Relaxed point defects in MgZnSi2P4 (I-4)

Each is one defect in a periodic cell, named by the atoms that it adds and removes. Nearby atoms may have rearranged, and its site needn't be the most stable one. Unless it was free, the lattice is the bulk crystal's, which may come from another functional.

One interstitial P atom (Mg6P25Si12Zn6, charge +2, atomic moments summing to 0.5 μB), loosely relaxed in r2SCAN:
49
Lattice="2.7627 -8.2882 -5.2153 2.7627 8.2882 -5.2153 8.2882 -2.7627 5.2153" pbc="T T T"
Zn 6.599 -2.679 -7.829
P 3.85 -4.401 -6.48
P 4.181 1.244 -6.537
P 7.079 -1.022 -6.443
Si 5.511 -5.513 -5.279
Mg 8.36 -2.768 -5.152
Si 5.495 0.026 -5.209
Si 11.031 -0.005 -5.214
Mg 2.763 8.202 -5.166
P 4.563 3.995 -4.095
P 6.724 -4.177 -3.955
P 4.297 -6.841 -3.922
P 4.297 -1.334 -3.917
P 6.799 1.273 -3.884
P 12.113 -4.267 -3.821
P 9.861 -1.344 -3.842
P 1.737 4.772 -3.167
Si 5.621 -8.179 -2.665
Zn 8.285 -5.494 -2.675
Si 5.533 -2.757 -2.682
Zn 2.752 -5.523 -2.628
Zn 8.294 -0.066 -2.599
Zn 2.702 -0.038 -2.649
Si 5.603 2.661 -2.623
Si 11.007 2.743 -2.646
Zn 8.226 5.469 -2.637
Si 11.002 -2.73 -2.509
P 4.016 1.568 -1.453
P 7.028 -7.022 -1.375
P 4.144 -3.99 -1.433
P 9.539 -3.956 -1.358
P 1.401 -1.584 -1.364
P 6.906 -1.546 -1.369
P 9.591 1.536 -1.385
P 6.9 3.951 -1.359
P 9.51 -9.643 -1.28
Si 2.859 -2.739 -0.125
Mg 5.43 0.005 -0.101
Si 8.186 2.677 -0.063
Mg 5.522 -5.543 -0.041
Si 8.199 -2.769 -0.012
Mg 10.937 0.013 0.031
Mg 10.907 -5.425 0.071
P 7.018 -4.116 1.33
P 9.426 -1.466 1.339
P 3.982 -1.429 1.324
P 6.966 1.37 1.314
P 9.481 -6.977 1.353
Si 8.076 -0.169 2.586

One interstitial P atom (Mg6P25Si12Zn6, charge +4, atomic moments summing to 0.5 μB), relaxed in r2SCAN:
49
Lattice="2.7627 -8.2882 -5.2153 2.7627 8.2882 -5.2153 8.2882 -2.7627 5.2153" pbc="T T T"
Zn 5.247 -2.909 -7.853
Si 8.082 -0.191 -7.782
Zn 5.509 2.769 -7.819
P 6.748 -1.577 -6.661
P 4.317 1.139 -6.57
P 4.119 -4.35 -6.413
P 9.107 0.896 -5.999
Si 5.644 -0.179 -5.355
Mg 8.319 -2.952 -5.286
Mg 13.721 -2.749 -5.251
Si 5.435 5.578 -5.221
Si 5.464 -5.595 -5.103
Mg 2.8 -2.768 -4.981
Si 10.949 -0.12 -5.041
P 7.502 0.826 -4.402
P 4.078 4.286 -3.952
P 12.247 -4.263 -3.922
P 4.233 -6.941 -3.81
P 9.867 -1.623 -3.81
P 4.375 -1.16 -3.814
P 7.013 2.882 -3.808
P 6.678 -4.239 -3.731
Zn 8.632 -5.159 -2.803
Si 5.475 -2.65 -2.598
Zn 2.677 0.044 -2.591
Si 11.001 2.744 -2.611
Si 11.146 -2.898 -2.526
Zn 8.465 -0.261 -2.516
Si 5.148 2.977 -2.545
P 7.135 3.727 -1.623
P 4.04 -3.93 -1.375
P 1.363 -1.511 -1.388
P 9.638 1.453 -1.373
P 9.481 -9.448 -1.321
P 6.943 -1.533 -1.284
P 4.019 1.533 -1.302
P 9.705 -3.971 -1.144
Mg 6.301 -4.915 -0.927
Mg 11.063 -0.134 -0.058
Mg 5.481 -0.002 0.021
Si 8.318 2.615 0.01
Si 8.31 -2.684 0.086
P 7.052 -4.066 1.33
P 9.422 -7.014 1.395
P 3.926 -1.421 1.358
P 9.464 -1.34 1.426
P 7.015 1.412 1.371
Zn 5.54 -2.664 2.557
Si 8.214 0.029 2.719

One interstitial P atom (Mg6P25Si12Zn6, charge -2, atomic moments summing to 0.4 μB), loosely relaxed in r2SCAN:
49
Lattice="2.7627 -8.2882 -5.2153 2.7627 8.2882 -5.2153 8.2882 -2.7627 5.2153" pbc="T T T"
Zn 5.541 -2.792 -7.862
Si 8.273 -0.045 -7.826
P 4.268 -4.372 -6.607
P 6.854 -1.253 -6.561
P 4.164 1.22 -6.57
Si 5.535 -5.591 -5.244
Mg 8.323 -2.797 -5.217
Si 5.517 -0.001 -5.24
Si 5.558 5.482 -5.215
Mg 8.269 2.804 -5.109
P 4.299 -6.923 -3.908
P 6.67 -4.159 -3.915
P 12.289 -4.226 -3.908
P 4.305 -1.386 -3.946
P 9.881 -1.33 -3.911
P 6.715 1.325 -3.872
P 4.319 4.143 -3.885
P 9.598 -6.426 -3.34
Si 11.063 -2.785 -2.658
Zn 2.767 -5.548 -2.647
Si 5.513 -2.763 -2.64
Zn 8.367 0.059 -2.622
Si 5.524 2.731 -2.578
Zn 8.336 5.452 -2.598
Zn 2.973 -0.121 -2.525
Zn 7.893 -5.309 -2.342
P 9.776 1.725 -1.539
P 9.65 -9.485 -1.423
P 4.114 -4.013 -1.358
P 9.573 -3.888 -1.36
P 1.525 -1.58 -1.362
P 6.929 -1.49 -1.356
P 6.98 3.912 -1.322
P 6.822 -7.108 -1.232
P 4.214 1.476 -1.239
Mg 11.079 -5.52 -0.235
Si 8.326 -8.292 -0.06
Si 8.385 -2.621 0.033
Mg 10.951 0.017 -0.022
Si 8.215 2.633 0.121
Mg 5.724 0.127 0.265
P 8.348 0.407 0.325
P 9.634 -6.949 1.184
P 7.175 -4.049 1.265
P 4.023 -1.448 1.354
P 9.702 -1.609 1.548
Si 8.455 -5.489 2.428
Si 8.296 0.08 2.508
Mg 8.283 -2.813 5.107

One interstitial Mg atom (Mg7P24Si12Zn6, charge +2), relaxed in r2SCAN:
49
Lattice="2.7627 -8.2882 -5.2153 2.7627 8.2882 -5.2153 8.2882 -2.7627 5.2153" pbc="T T T"
Mg 5.525 0.003 -10.395
Zn 5.691 -2.597 -7.663
P 4.356 1.072 -6.691
P 4.137 -4.305 -6.513
P 6.988 -1.173 -6.447
Si 5.532 -5.519 -5.197
Mg 2.728 -2.729 -5.151
Si 5.563 -0.018 -5.163
Si 11.018 0.021 -5.157
Mg 8.312 -2.775 -5.09
P 4.208 4.164 -3.956
P 4.311 -6.846 -3.872
P 12.212 -4.225 -3.917
P 4.303 -1.312 -3.851
P 6.736 1.378 -3.865
P 6.711 -4.181 -3.831
P 9.844 -1.319 -3.792
Si 5.552 -8.242 -2.599
Zn 2.813 -5.477 -2.623
Zn 8.27 -5.483 -2.559
Si 11.049 -2.798 -2.595
Si 5.495 -2.748 -2.584
Zn 2.761 0.046 -2.608
Zn 8.229 0 -2.589
Si 5.449 2.757 -2.638
P 1.407 -1.498 -1.359
P 6.847 4.044 -1.409
P 9.533 -9.55 -1.275
P 6.968 -7.05 -1.313
P 4.072 -3.952 -1.311
P 9.62 -3.956 -1.307
P 6.925 -1.53 -1.329
P 4.081 1.562 -1.328
P 9.568 1.593 -1.336
Mg 11.167 -0.193 -0.39
Si 8.13 2.831 -0.088
Mg 5.527 -5.489 0
Si 2.713 -2.724 -0.02
Si 8.277 -2.714 -0.003
Mg 5.487 -0.009 0.008
P 7.069 -4.049 1.344
P 3.932 -1.424 1.35
P 9.508 -1.334 1.343
Mg 9.866 1.375 1.29
P 9.485 -6.945 1.399
P 7.025 1.442 1.365
Si 8.279 -5.473 2.604
Zn 5.487 -2.749 2.566
Si 8.167 -0.061 2.711

One interstitial Mg atom (Mg7P24Si12Zn6, charge +1, atomic moments summing to 0.3 μB), relaxed in r2SCAN:
49
Lattice="2.7627 -8.2882 -5.2153 2.7627 8.2882 -5.2153 8.2882 -2.7627 5.2153" pbc="T T T"
Mg 5.509 -0.007 -10.39
Zn 5.704 -2.596 -7.656
P 4.375 1.062 -6.696
P 4.152 -4.312 -6.515
P 7.001 -1.175 -6.424
Si 5.532 -5.522 -5.191
Si 5.571 -0.013 -5.158
Si 10.995 0.014 -5.158
Mg 8.321 -2.768 -5.063
P 4.212 4.165 -3.954
P 4.31 -6.856 -3.869
P 12.23 -4.241 -3.879
P 6.71 -4.182 -3.821
P 4.294 -1.304 -3.85
P 9.84 -1.303 -3.76
P 6.733 1.385 -3.848
Si 5.55 -8.256 -2.596
Zn 2.808 -5.477 -2.648
Zn 8.274 -5.501 -2.576
Si 11.052 -2.797 -2.597
Si 5.494 -2.737 -2.585
Zn 8.233 0.01 -2.591
Zn 2.738 0.052 -2.619
Si 5.442 2.772 -2.639
P 1.39 -1.502 -1.37
P 6.836 4.056 -1.391
P 9.528 -9.548 -1.269
P 6.959 -7.046 -1.318
P 4.067 -3.953 -1.322
P 9.616 -3.956 -1.31
P 6.926 -1.524 -1.328
P 4.077 1.564 -1.33
P 9.571 1.585 -1.329
Mg 11.167 -0.199 -0.42
Si 8.153 2.829 -0.078
Mg 5.522 -5.489 0.006
Si 2.704 -2.724 -0.031
Si 8.282 -2.712 -0.005
Mg 5.488 0.001 0.012
Mg 11.023 -5.496 0.05
P 7.059 -4.043 1.347
P 3.93 -1.427 1.337
P 9.518 -1.319 1.313
Mg 9.896 1.368 1.289
P 9.478 -6.945 1.379
P 7.041 1.436 1.363
Si 8.256 -5.491 2.592
Zn 5.476 -2.742 2.575
Si 8.18 -0.057 2.7

One interstitial Zn atom (Mg6P24Si12Zn7, charge +2), relaxed in r2SCAN:
49
Lattice="2.7627 -8.2882 -5.2153 2.7627 8.2882 -5.2153 8.2882 -2.7627 5.2153" pbc="T T T"
Zn 5.559 -2.729 -7.795
P 4.229 -4.294 -6.549
P 6.879 -1.186 -6.544
P 4.209 1.239 -6.542
Mg 2.796 -8.271 -5.189
Si 5.535 -5.518 -5.204
Mg 2.782 -2.768 -5.213
Mg 8.296 -2.73 -5.215
Si 5.545 0.02 -5.22
Mg 2.893 2.787 -5.149
P 4.338 -6.847 -3.862
P 6.747 -4.158 -3.887
P 4.317 -1.314 -3.898
P 9.856 -1.325 -3.871
P 6.739 1.362 -3.864
P 12.31 -4.135 -3.811
P 4.354 4.247 -3.835
Zn 8.306 0.022 -2.751
Si 5.482 -2.767 -2.66
Si 5.54 -8.28 -2.604
Zn 2.799 -5.529 -2.595
Zn 8.199 -5.48 -2.568
Si 11.063 -2.728 -2.581
Zn 2.854 -0.02 -2.569
Si 5.558 2.801 -2.591
P 9.647 -4 -1.352
P 4.111 1.587 -1.353
P 9.625 -9.514 -1.311
P 6.977 -7.081 -1.339
P 4.115 -3.961 -1.337
P 6.946 -1.607 -1.315
P 1.443 -1.525 -1.339
P 9.673 1.617 -1.286
P 6.974 4.011 -1.315
Zn 8.314 -0.006 -0.161
Si 8.308 -8.276 0.013
Mg 5.529 -5.539 -0.024
Si 8.267 -2.884 0.013
Si 2.794 -2.738 0.002
Mg 5.431 0.004 0.016
Si 8.337 2.887 0.038
P 9.551 -6.969 1.349
P 7.122 1.444 1.343
P 7.054 -4.15 1.376
P 3.993 -1.435 1.381
P 9.466 -1.44 1.352
Si 8.371 -5.526 2.573
Zn 5.545 -2.759 2.625
Si 8.295 0.006 2.718

One interstitial Si atom (Mg6P24Si13Zn6, charge +4), relaxed in r2SCAN:
49
Lattice="2.7627 -8.2882 -5.2153 2.7627 8.2882 -5.2153 8.2882 -2.7627 5.2153" pbc="T T T"
Zn 5.517 -2.761 -7.867
Si 8.076 -0.015 -7.834
Zn 5.498 2.726 -7.823
P 4.183 1.224 -6.553
P 4.26 -4.241 -6.501
P 6.775 -1.247 -6.55
Si 5.549 -5.532 -5.214
Mg 8.239 -2.747 -5.218
Si 5.501 0.017 -5.215
Mg 2.806 2.822 -5.22
Mg 2.797 -2.764 -5.129
Si 11.023 -0.017 -5.023
P 4.232 -6.856 -3.95
P 6.749 -4.214 -3.867
P 6.777 1.334 -3.916
P 4.376 4.282 -3.894
P 12.155 -4.266 -3.838
P 9.782 -1.38 -3.829
P 4.342 -1.313 -3.847
Si 8.285 -8.308 -2.824
Si 5.536 2.764 -2.691
Zn 8.335 -5.289 -2.554
Si 5.553 -2.758 -2.641
Si 11.034 -2.757 -2.561
Zn 2.784 -0.008 -2.63
Zn 8.269 0.016 -2.612
Si 11.038 2.76 -2.572
Zn 8.265 5.31 -2.61
P 9.598 -9.403 -1.36
P 6.971 -7.192 -1.399
P 4.128 -4.001 -1.426
P 7.013 -1.602 -1.366
P 1.45 -1.528 -1.371
P 4.073 1.604 -1.416
P 9.592 1.536 -1.34
P 6.866 3.963 -1.33
P 9.685 -3.957 -1.229
Mg 5.528 0.003 -0.354
Si 2.782 -2.816 -0.144
Si 8.252 2.784 -0.086
Mg 5.518 -5.44 0.011
Si 8.327 -2.724 0.042
Mg 11.006 5.362 0.039
P 7.114 -4.092 1.341
P 9.495 -6.934 1.393
P 3.96 -1.395 1.422
P 9.572 -1.4 1.353
P 7.077 1.399 1.478
Si 8.486 0.024 2.66

One interstitial Si atom (Mg6P24Si13Zn6, charge +3, atomic moments summing to 0.5 μB), loosely relaxed in r2SCAN:
49
Lattice="2.7627 -8.2882 -5.2153 2.7627 8.2882 -5.2153 8.2882 -2.7627 5.2153" pbc="T T T"
Zn 5.521 -2.763 -7.859
Si 8.114 -0.002 -7.848
Zn 5.507 2.745 -7.793
P 6.801 -1.24 -6.558
P 4.187 1.214 -6.553
P 4.237 -4.261 -6.531
Si 5.535 -5.53 -5.224
Mg 2.787 -2.774 -5.158
Mg 8.254 -2.75 -5.22
Si 5.509 0.007 -5.215
Mg 2.792 2.799 -5.235
Mg 8.263 2.831 -5.172
Mg 2.746 8.176 -5.179
Si 11.032 -0.007 -5.025
P 4.239 -6.835 -3.921
P 6.74 -4.207 -3.881
P 12.202 -4.227 -3.851
P 4.333 -1.33 -3.859
P 6.755 1.328 -3.889
P 4.337 4.241 -3.896
P 9.789 -1.372 -3.824
Si 8.278 -8.289 -2.762
Si 5.52 2.768 -2.671
Zn 8.316 -5.346 -2.585
Si 5.544 -2.767 -2.635
Si 11.043 -2.765 -2.573
Zn 2.785 -0.013 -2.633
Zn 8.274 0.018 -2.605
Si 11.043 2.767 -2.573
Zn 8.268 5.357 -2.621
P 4.121 -3.986 -1.383
P 7.006 -1.6 -1.376
P 1.449 -1.527 -1.36
P 4.07 1.594 -1.407
P 9.623 -9.428 -1.329
P 6.937 -7.146 -1.334
P 9.669 -3.98 -1.269
P 9.599 1.546 -1.341
P 6.89 3.968 -1.336
Mg 5.535 0.003 -0.313
Si 2.759 -2.806 -0.093
Si 8.279 2.798 -0.06
Si 8.317 -2.749 0.02
P 7.108 -4.096 1.342
P 9.567 -1.426 1.332
P 9.512 -6.932 1.406
P 3.985 -1.363 1.352
P 7.068 1.372 1.39
Si 8.457 0.007 2.615

P in place of one Mg atom (Mg5P25Si12Zn6, charge +3), relaxed in r2SCAN:
48
Lattice="2.7627 -8.2882 -5.2153 2.7627 8.2882 -5.2153 8.2882 -2.7627 5.2153" pbc="T T T"
P 5.528 0 -10.423
Zn 5.597 -2.753 -7.804
Si 8.274 -0.115 -7.789
Zn 5.443 2.78 -7.809
P 4.193 -4.287 -6.586
P 6.853 -1.261 -6.48
P 4.211 1.225 -6.54
Si 5.496 -5.55 -5.302
Si 5.511 0.002 -5.187
Mg 2.784 2.789 -5.234
Mg 8.219 -2.878 -5.116
Si 11.026 -0.029 -5.134
Si 5.51 5.554 -5.126
P 4.171 -6.96 -3.952
P 12.414 -4.097 -3.96
P 9.803 -1.368 -3.866
P 4.269 -1.334 -3.868
P 6.753 1.35 -3.896
P 4.3 4.195 -3.853
P 6.601 -4.322 -3.784
Si 10.961 2.797 -2.656
Zn 8.311 -5.536 -2.621
Si 5.474 -2.744 -2.6
Si 11.081 -2.691 -2.605
Zn 8.249 -0.003 -2.638
Zn 2.783 0.061 -2.624
Si 5.545 2.761 -2.622
Zn 8.29 5.456 -2.604
P 7.011 -7.138 -1.392
P 9.658 -3.992 -1.406
P 3.991 -3.912 -1.365
P 6.952 -1.554 -1.367
P 9.633 1.527 -1.394
P 9.737 -9.624 -1.252
P 1.324 -1.4 -1.26
P 4.124 1.537 -1.345
P 6.944 3.981 -1.317
Mg 5.508 -5.525 -0.08
Si 8.318 -2.754 -0.06
Si 8.346 2.758 -0.087
Mg 11.044 -5.521 -0.019
Mg 5.595 0.043 0.006
P 9.5 -6.918 1.347
P 7.052 -4.073 1.263
P 9.546 -1.441 1.294
P 4.033 -1.413 1.361
P 7.165 1.482 1.371
Si 8.395 -0.021 2.566

P in place of one Mg atom (Mg5P25Si12Zn6, charge +1), loosely relaxed in r2SCAN:
48
Lattice="2.7627 -8.2882 -5.2153 2.7627 8.2882 -5.2153 8.2882 -2.7627 5.2153" pbc="T T T"
Zn 5.604 -2.747 -7.851
Si 8.229 -0.072 -7.871
Zn 5.443 2.725 -7.878
P 4.192 -4.283 -6.621
P 6.854 -1.236 -6.522
P 4.185 1.232 -6.528
Si 5.456 -5.57 -5.311
Mg 8.261 -2.823 -5.181
Si 5.509 -0.009 -5.194
Mg 2.757 2.759 -5.15
Si 5.641 5.414 -5.177
Mg 8.295 2.771 -5.136
P 4.113 -7.026 -4.041
P 12.439 -4.066 -3.968
P 6.645 -4.278 -3.899
P 4.272 -1.352 -3.863
P 9.8 -1.302 -3.898
P 6.741 1.307 -3.84
P 4.359 4.158 -3.847
Zn 8.268 -5.517 -2.65
Si 11.089 -2.674 -2.662
Si 5.503 -2.799 -2.621
Zn 2.757 -0.017 -2.569
Zn 8.269 -0.023 -2.576
Si 5.547 2.736 -2.58
P 6.84 -7.003 -1.427
P 4.12 -4.082 -1.386
P 9.648 -3.965 -1.427
P 6.937 -1.588 -1.336
P 4.107 1.516 -1.33
P 9.658 1.535 -1.341
P 6.977 3.989 -1.336
P 9.562 -9.372 -1.221
P 1.526 -1.604 -1.182
Si 8.363 2.799 -0.053
Si 8.166 -8.16 -0.012
Mg 11.039 -5.516 -0.045
Si 8.316 -2.772 -0.011
Mg 5.575 0.02 0.024
P 9.475 -6.897 1.332
P 7.138 1.504 1.339
P 7.105 -4.064 1.396
P 4.032 -1.447 1.359
P 9.489 -1.443 1.389
Si 8.266 0.018 2.616
Si 8.314 -5.495 2.654
Zn 5.573 -2.708 2.684
P 8.313 -2.831 5.014

P in place of one Mg atom (Mg5P25Si12Zn6, charge +2, atomic moments summing to 0.5 μB), loosely relaxed in r2SCAN:
48
Lattice="2.7627 -8.2882 -5.2153 2.7627 8.2882 -5.2153 8.2882 -2.7627 5.2153" pbc="T T T"
Zn 5.605 -2.759 -7.821
Si 8.252 -0.091 -7.828
Zn 5.443 2.748 -7.838
P 4.191 -4.292 -6.598
P 6.853 -1.245 -6.501
P 4.197 1.227 -6.529
Si 5.474 -5.565 -5.298
Mg 8.246 -2.845 -5.152
Si 5.511 -0.003 -5.185
Si 10.975 0.061 -5.188
Mg 2.767 2.769 -5.187
Mg 8.275 2.767 -5.215
Si 5.575 5.481 -5.154
P 4.141 -6.999 -3.985
P 12.437 -4.088 -3.955
P 4.268 -1.341 -3.862
P 9.81 -1.33 -3.884
P 6.749 1.325 -3.86
P 4.331 4.173 -3.851
P 6.632 -4.296 -3.847
Zn 8.291 -5.523 -2.632
Si 5.489 -2.775 -2.615
Si 11.088 -2.683 -2.634
Zn 2.765 0.024 -2.595
Zn 8.263 -0.019 -2.599
Si 5.547 2.747 -2.597
Zn 8.314 5.519 -2.582
P 6.916 -7.06 -1.41
P 4.057 -4.001 -1.377
P 9.658 -3.978 -1.416
P 6.941 -1.574 -1.351
P 9.649 1.529 -1.365
P 9.61 -9.465 -1.269
P 4.111 1.527 -1.337
P 6.965 3.99 -1.333
P 1.437 -1.521 -1.226
Si 8.36 2.785 -0.073
Mg 11.044 -5.519 -0.032
Si 8.317 -2.765 -0.038
Mg 5.584 0.032 0.014
P 9.493 -6.911 1.34
P 7.081 -4.075 1.327
P 9.507 -1.442 1.345
P 7.153 1.5 1.349
P 4.027 -1.428 1.355
Si 8.258 -5.497 2.605
Si 8.321 0.004 2.588
P 8.311 -2.8 5.129

P in place of one Zn atom (Mg6P25Si12Zn5, charge +3), relaxed in r2SCAN:
48
Lattice="2.7627 -8.2882 -5.2153 2.7627 8.2882 -5.2153 8.2882 -2.7627 5.2153" pbc="T T T"
Zn 5.513 -2.736 -7.815
P 5.527 2.755 -7.814
Si 8.311 -0.019 -7.735
P 4.171 -4.296 -6.599
P 4.241 1.313 -6.58
P 6.851 -1.208 -6.534
Mg 2.807 -2.723 -5.284
Si 11.087 -0.095 -5.254
Si 5.498 -5.446 -5.241
Mg 8.293 -2.772 -5.218
Si 5.593 0.03 -5.181
Mg 8.32 2.689 -5.169
Si 5.441 5.502 -5.174
P 6.746 -4.205 -3.872
P 12.283 -4.188 -3.885
P 4.278 -1.292 -3.904
P 9.818 -1.309 -3.882
P 4.235 -6.808 -3.831
P 6.73 1.359 -3.809
P 4.272 4.184 -3.824
Si 5.52 -2.759 -2.709
Si 11.053 -2.743 -2.707
Zn 8.356 -5.516 -2.642
Zn 2.756 0.024 -2.611
Zn 8.242 -0.022 -2.582
Si 5.488 2.77 -2.556
Zn 8.292 5.479 -2.618
Si 11.06 2.747 -2.543
P 9.651 -9.544 -1.401
P 4.044 -4.064 -1.37
P 9.669 -3.924 -1.363
P 7.027 -7.055 -1.334
P 1.458 -1.553 -1.347
P 6.876 -1.607 -1.322
P 4.045 1.536 -1.301
P 9.609 1.528 -1.347
P 6.951 3.981 -1.342
Si 8.295 -2.771 -0.019
Mg 5.508 0.006 0.009
Si 8.288 2.769 -0.014
Mg 11.024 5.491 -0.044
Mg 11.007 0.05 0.051
P 7.134 -4.161 1.314
P 9.507 -1.452 1.328
P 3.947 -1.422 1.334
P 7.082 1.423 1.308
P 9.618 -7.022 1.363
Si 8.294 -0.002 2.56

P in place of one Zn atom (Mg6P25Si12Zn5, charge +1), loosely relaxed in r2SCAN:
48
Lattice="2.7627 -8.2882 -5.2153 2.7627 8.2882 -5.2153 8.2882 -2.7627 5.2153" pbc="T T T"
Mg 5.576 0.011 -10.328
Zn 5.513 -2.784 -7.766
P 6.919 -1.241 -6.566
P 4.285 1.334 -6.622
P 4.183 -4.35 -6.493
Si 5.634 0.046 -5.263
Si 5.553 -5.584 -5.19
Mg 8.298 -2.766 -5.165
Si 5.437 5.485 -5.248
P 4.313 -1.283 -3.968
P 6.755 -4.226 -3.865
P 9.844 -1.305 -3.853
P 6.777 1.367 -3.866
P 4.274 4.179 -3.853
P 4.473 -6.975 -3.75
P 12.274 -4.204 -3.838
P 2.705 -5.49 -2.825
Si 5.496 -2.772 -2.73
Zn 2.75 0.004 -2.651
Si 5.686 -8.424 -2.615
Zn 8.33 -5.522 -2.582
Si 11.072 -2.733 -2.65
Zn 8.267 0.009 -2.593
Si 5.522 2.767 -2.602
Si 10.911 2.876 -2.578
Zn 8.289 5.505 -2.564
P 3.964 -4.073 -1.471
P 6.888 -1.586 -1.384
P 1.395 -1.505 -1.353
P 4.094 1.52 -1.366
P 9.66 -9.528 -1.28
P 7.02 -7.119 -1.334
P 9.657 -3.92 -1.325
P 9.577 1.581 -1.313
P 6.935 3.977 -1.305
Mg 5.514 -5.567 -0.099
Si 8.33 -8.282 0.045
Mg 11.028 -5.523 0.001
Si 8.251 -2.743 -0.016
Mg 5.524 -0.008 -0.01
Mg 11.03 0.037 -0.017
Si 8.254 2.762 0.043
P 6.975 -4.06 1.29
P 4.054 -1.557 1.278
P 9.488 -1.42 1.315
P 7.058 1.406 1.37
P 9.404 -6.818 1.459
Si 8.292 -0.015 2.632

Mg in place of one P atom (Mg7P23Si12Zn6, charge +1), loosely relaxed in r2SCAN:
48
Lattice="2.7627 -8.2882 -5.2153 2.7627 8.2882 -5.2153 8.2882 -2.7627 5.2153" pbc="T T T"
Zn 5.5 -2.845 -7.923
Zn 5.497 2.763 -7.84
P 6.869 -1.342 -6.744
P 4.175 1.183 -6.59
P 4.188 -4.288 -6.549
Si 5.739 0.032 -5.454
Si 5.491 -5.524 -5.195
Mg 2.763 -2.714 -5.201
Mg 8.191 -2.711 -5.169
Mg 2.788 2.728 -5.21
Mg 7.872 2.457 -4.967
P 4.291 -6.879 -3.881
P 12.29 -4.212 -3.886
P 9.89 -1.396 -3.914
P 4.416 -1.277 -3.916
P 4.326 4.187 -3.937
P 6.739 -4.223 -3.85
Mg 6.061 0.489 -2.951
Si 5.533 -8.33 -2.652
Si 5.504 -2.823 -2.62
Si 11.071 -2.819 -2.618
Zn 2.801 0.063 -2.625
Si 5.643 2.97 -2.561
Zn 8.202 -5.552 -2.509
Zn 8.759 -0.244 -2.309
P 9.612 -9.47 -1.364
P 1.444 -1.508 -1.406
P 6.901 -1.505 -1.35
P 4.151 1.665 -1.358
P 4.086 -4.025 -1.295
P 9.582 -3.966 -1.334
P 9.627 1.63 -1.315
P 6.82 -7.076 -1.244
P 6.981 4.166 -1.231
Si 8.282 -8.264 -0.019
Si 8.25 -2.773 0.027
Si 2.74 -2.745 -0.048
Si 8.233 2.82 0.027
Mg 5.476 0.069 0.104
P 9.495 -6.934 1.333
P 6.952 -4.165 1.27
P 3.989 -1.446 1.305
P 9.466 -1.415 1.346
P 7.048 1.473 1.387
Si 8.284 -5.482 2.549
Zn 5.554 -2.736 2.586
Si 8.278 0.034 2.62
Mg 8.277 -2.754 5.182

Mg in place of one P atom (Mg7P23Si12Zn6, charge +3), loosely relaxed in r2SCAN:
48
Lattice="2.7627 -8.2882 -5.2153 2.7627 8.2882 -5.2153 8.2882 -2.7627 5.2153" pbc="T T T"
Zn 5.474 -2.78 -7.875
P 6.92 -1.287 -6.692
P 4.23 -4.299 -6.565
P 4.236 1.218 -6.628
Si 5.607 -0.062 -5.419
Si 5.507 -5.497 -5.176
Mg 8.265 -2.743 -5.207
Mg 8.13 2.631 -5.105
P 9.929 -1.41 -3.963
P 4.295 4.24 -3.997
P 4.319 -6.874 -3.909
P 6.788 -4.217 -3.872
P 12.31 -4.199 -3.928
P 4.383 -1.307 -3.916
Mg 6.013 0.486 -2.87
Si 5.558 -8.281 -2.656
Zn 2.789 -5.497 -2.668
Zn 2.751 0.048 -2.691
Si 5.543 -2.824 -2.639
Si 11.102 -2.812 -2.632
Zn 8.256 -5.528 -2.527
Zn 8.739 -0.254 -2.407
Si 5.379 3.164 -2.442
P 9.642 -9.463 -1.377
P 9.62 -3.947 -1.358
P 1.455 -1.496 -1.425
P 6.923 -1.494 -1.384
P 4.146 1.624 -1.397
P 9.624 1.615 -1.399
P 7.045 4.069 -1.369
P 6.897 -7.071 -1.291
P 4.101 -3.999 -1.333
Si 2.782 -2.691 -0.081
Mg 11.056 -0.025 -0.071
Si 8.322 -8.26 -0.033
Mg 11.038 -5.508 -0.03
Si 8.301 -2.739 -0.015
Si 8.278 2.761 0.019
Mg 5.526 0.046 0.128
P 9.519 -6.938 1.324
P 7.026 -4.099 1.272
P 3.989 -1.423 1.311
P 9.496 -1.387 1.304
P 7.071 1.477 1.387
Si 8.315 -5.477 2.526
Zn 5.595 -2.675 2.539
Si 8.307 0.03 2.601
Mg 8.303 -2.743 5.154

Mg in place of one P atom (Mg7P23Si12Zn6, charge +5), loosely relaxed in r2SCAN:
48
Lattice="2.7627 -8.2882 -5.2153 2.7627 8.2882 -5.2153 8.2882 -2.7627 5.2153" pbc="T T T"
Zn 5.446 -2.85 -7.909
P 6.95 -1.351 -6.688
P 4.227 1.196 -6.682
P 4.219 -4.272 -6.512
Si 5.326 -0.392 -5.682
Mg 8.281 -2.825 -5.192
Si 5.479 -5.485 -5.126
P 12.321 -4.246 -3.958
P 9.955 -1.452 -4.001
P 4.286 4.218 -4.024
P 4.287 -6.887 -3.902
P 6.782 -4.229 -3.826
P 4.435 -1.175 -3.822
Si 5.536 -8.274 -2.675
Zn 2.799 -5.497 -2.686
Si 11.096 -2.866 -2.691
Mg 6.04 0.525 -2.678
Si 5.565 -2.812 -2.621
Zn 2.664 0.123 -2.635
Zn 8.286 -5.533 -2.504
Zn 8.769 -0.339 -2.416
Si 5.27 3.233 -2.354
P 9.575 1.6 -1.479
P 9.662 -9.461 -1.375
P 4.071 -3.963 -1.378
P 1.445 -1.504 -1.422
P 6.926 -1.487 -1.351
P 7.079 4.002 -1.449
P 6.904 -7.114 -1.304
P 9.637 -3.935 -1.342
P 4.116 1.622 -1.339
Mg 5.686 -5.35 -0.13
Si 2.776 -2.677 -0.076
Mg 11.047 -0.005 -0.132
Si 8.337 -8.276 -0.049
Mg 11.022 -5.483 0.031
Si 8.365 -2.68 0.015
Si 8.272 2.715 0.006
Mg 5.511 0.034 0.214
P 9.501 -6.963 1.343
P 7.109 -3.998 1.323
P 3.965 -1.445 1.343
P 9.531 -1.299 1.31
P 7.068 1.484 1.402
Si 8.317 -5.477 2.527
Zn 5.6 -2.643 2.557
Si 8.308 0.065 2.628
Mg 8.287 -2.759 5.143
